Relaxed surfaces of GaAlCdTe4 (I-4)

Miller indices refer to the conventional cell with roughly a = 6.0 Å, c = 12.7 Å. A slab's termination, or an adsorbate's site, needn't be the most stable one. Unless it was free, the lattice is the bulk crystal's, which may come from another functional.

A (103) slab (4 Al, 4 Cd, 4 Ga and 16 Te atoms), relaxed in r2SCAN+rVV10 with the first 12 atoms held:
28
Lattice="5.9688 0 0 -2.9844 10.9253 0 0 0 27.0455" pbc="T T F"
Al 0 3.588 10.958
Te 4.312 5.581 11.495
Cd 0 7.828 11.813
Te -1.659 10.073 12.133
Ga 2.984 1.143 12.668
Te 1.657 3.409 13.014
Te 1.659 7.358 14.031
Al 2.984 9.622 14.379
Te 4.312 0.69 14.915
Cd 0 2.937 15.234
Te 4.31 5.182 15.553
Ga 0 7.176 16.089
Te -1.587 6.297 7.062
Te -1.414 10.526 7.272
Al -0.412 8.352 8.009
Te 1.262 4.007 8.683
Cd 2.626 1.567 8.788
Ga 2.985 5.971 9.211
Te 1.674 8.294 9.58
Te 4.672 1.294 10.627
Te -1.299 9.476 16.416
Te 1.672 2.472 17.465
Al 2.979 4.79 17.834
Cd 2.625 9.207 18.252
Te 1.268 6.761 18.365
Ga -0.414 2.425 19.033
Te 4.548 0.254 19.759
Te 4.382 4.483 19.977

A (001) slab (4 Al, 4 Cd, 4 Ga and 16 Te atoms), relaxed in r2SCAN+rVV10:
28
Lattice="8.4412 0 0 0 8.4412 0 0 0 26.9024" pbc="T T F"
Cd 6.331 6.331 8.346
Te 4.23 2.139 8.638
Te 8.431 2.081 8.638
Te 0.424 6.319 8.821
Te 3.796 6.342 8.821
Al 0.035 0.141 10.327
Ga 4.189 0.199 10.331
Ga 0.031 4.022 10.331
Al 4.185 4.08 10.327
Te 6.333 4.445 11.862
Te 6.328 8.217 11.862
Te 2.109 0.256 11.966
Te 2.112 3.964 11.966
Cd 6.331 2.11 13.451
Cd 2.11 6.331 13.451
Te 4.477 6.333 14.937
Te 8.185 6.329 14.937
Te 0.224 2.108 15.04
Te 3.996 2.113 15.04
Ga 4.42 4.252 16.572
Al 8.3 4.256 16.575
Al 4.361 8.406 16.575
Ga 8.242 8.41 16.572
Te 2.122 4.645 18.081
Te 2.099 8.017 18.081
Te 6.302 0.01 18.264
Te 6.36 4.211 18.264
Cd 2.11 2.11 18.557

A (102) slab (5 Al, 5 Cd, 5 Ga and 20 Te atoms), relaxed in r2SCAN+rVV10 with the first 7 atoms held:
35
Lattice="5.9688 0 0 0 17.3008 0 0 0 23.2833" pbc="T T F"
Te 1.326 0.411 11.51
Te 1.657 4.762 11.532
Ga 2.984 2.473 11.641
Al 2.984 11.123 11.641
Cd 2.984 15.448 11.641
Te 1.659 8.835 11.748
Te 1.328 13.183 11.773
Te 1.6 17.217 6.561
Te 1.796 8.853 7.067
Te 1.237 4.538 7.22
Te 1.362 13.064 7.297
Cd 2.594 2.11 7.755
Al 2.561 15.25 7.8
Ga 2.604 6.673 7.909
Cd 0.143 9.02 9.307
Te 4.235 11.123 9.306
Te 4.644 15.503 9.351
Al 5.92 4.491 9.546
Ga 5.925 13.138 9.467
Te 4.651 2.196 9.596
Te 4.451 6.656 9.699
Te 4.442 6.929 13.623
Ga 5.904 9.103 13.723
Te 4.65 11.407 13.676
Al 5.934 0.439 13.815
Te 4.65 15.384 13.923
Te 4.251 2.465 13.968
Cd 0.166 4.565 13.99
Al 2.577 6.936 15.395
Cd 2.589 11.494 15.516
Ga 2.572 15.662 15.478
Te 1.371 0.544 15.976
Te 1.225 9.079 16.064
Te 1.765 4.77 16.26
Te 1.618 13.698 16.72

A (101) slab (3 Al, 3 Cd, 3 Ga and 12 Te atoms), relaxed in r2SCAN+rVV10 with the first 9 atoms held:
21
Lattice="5.9688 0 0 -2.9844 6.9361 0 0 0 29.4813" pbc="T T F"
Te -1.326 3.511 11.515
Te 1.657 6.51 12.578
Ga 2.984 4.368 13.395
Te 1.326 2.368 13.912
Cd 2.984 0.258 14.742
Te -1.657 5.082 15.573
Al 0 3.084 16.089
Te 4.643 0.943 16.903
Te 1.657 3.942 17.966
Te 4.907 2.238 7.13
Te 1.294 5.045 8.461
Ga 5.624 0.342 8.576
Cd 3.128 2.959 9.144
Te 1.547 0.823 10.265
Al 0.013 5.609 10.727
Ga 2.99 1.842 18.748
Te -1.452 6.628 19.239
Cd 0.161 4.503 20.351
Al 5.617 0.166 20.937
Te 4.292 2.41 21.001
Te 1.87 5.253 22.408

A (103) slab (6 Al, 6 Cd, 6 Ga and 24 Te atoms), relaxed in r2SCAN+rVV10 with the first 14 atoms held:
42
Lattice="5.9688 0 0 -2.9844 10.9253 0 0 0 33.8869" pbc="T T F"
Te 1.659 7.358 14.031
Al 2.984 9.622 14.379
Te 4.312 0.69 14.915
Cd 0 2.937 15.234
Te 4.31 5.182 15.553
Ga 0 7.176 16.089
Te -1.328 9.442 16.435
Te 1.659 2.466 17.452
Al 2.984 4.731 17.799
Te 1.328 6.724 18.336
Cd 2.984 8.971 18.654
Te 4.31 0.29 18.974
Ga 0 2.285 19.51
Te 4.641 4.551 19.856
Te -1.599 6.308 7.052
Te -1.428 10.539 7.267
Al -0.422 8.365 7.998
Te 1.242 4.019 8.676
Cd 2.61 1.577 8.79
Ga 2.967 5.982 9.195
Te 1.67 8.311 9.559
Te 4.665 1.306 10.621
Al -0.042 3.621 10.945
Te 4.277 5.6 11.491
Cd 0.023 7.822 11.796
Te -1.649 10.066 12.131
Ga 2.991 1.134 12.675
Te 1.64 3.394 12.992
Te -1.346 8.514 20.898
Al 0.006 10.773 21.212
Te 1.341 1.84 21.758
Cd 3.009 4.087 22.091
Te 1.29 6.306 22.401
Ga 2.939 8.286 22.946
Te 1.678 10.608 23.262
Te 4.654 3.597 24.328
Al -0.024 5.921 24.693
Cd -0.375 10.339 25.09
Te -1.737 7.891 25.216
Ga 2.56 3.556 25.886
Te 1.549 1.384 26.606
Te 1.386 5.613 26.83
